Relaxed structures: P-3m1 HfS2(0001) on P63/mmc GaS(0001)

1 cell of HfS2(0001) on 1 of GaS(0001), with [1-210] along [11-20]; the film is strained by −1.4% and −1.4% in the plane and +0.9% along its normal. The learned potential PET-MAD placed the film on the substrate, for up to three pairs of terminations. DFT then relaxed up to 6 Å on each side of the interface, with the rest of the substrate held and the rest of the film rigid, and the same atoms of each slab alone.

The interface (6 Ga, 4 Hf and 14 S atoms), relaxed in r2SCAN+rVV10:
24
Lattice="3.5784 0 0 -1.7892 3.099 0 0 0 57.6" pbc="T T F"
S 0 2.069 6.873
Ga 1.789 1.036 7.954
Ga 1.791 1.032 10.399
S 0 2.066 11.476
S 1.789 1.033 14.627
Ga 0 2.066 15.7
Ga 0 2.066 18.138
S 1.789 1.033 19.211
S 0 2.066 22.362
Ga 1.789 1.033 23.435
Ga 1.789 1.036 25.872
S 0 2.069 26.945
S 1.788 1.067 30.028
Hf -0.002 0.034 31.489
S -0.002 2.1 32.95
S 1.791 1.086 35.944
Hf 0.002 0.053 37.404
S 0.001 2.119 38.864
S 1.791 1.086 41.882
Hf 0.002 0.053 43.342
S 0.001 2.119 44.801
S 1.795 1.08 47.812
Hf 0.011 0.042 49.27
S 0.007 2.114 50.731

The strained slab of P-3m1 HfS2(0001) alone (4 Hf and 8 S atoms), relaxed in r2SCAN+rVV10:
12
Lattice="3.5784 0 0 -1.7892 3.099 0 0 0 34.56" pbc="T T F"
S 1.795 1.084 6.933
Hf 0.008 0.049 8.392
S 0.006 2.119 9.849
S 1.793 1.094 12.84
Hf 0.004 0.061 14.3
S 0.003 2.127 15.76
S 1.793 1.094 18.777
Hf 0.004 0.061 20.238
S 0.003 2.127 21.698
S 1.797 1.088 24.708
Hf 0.013 0.05 26.166
S 0.009 2.122 27.627
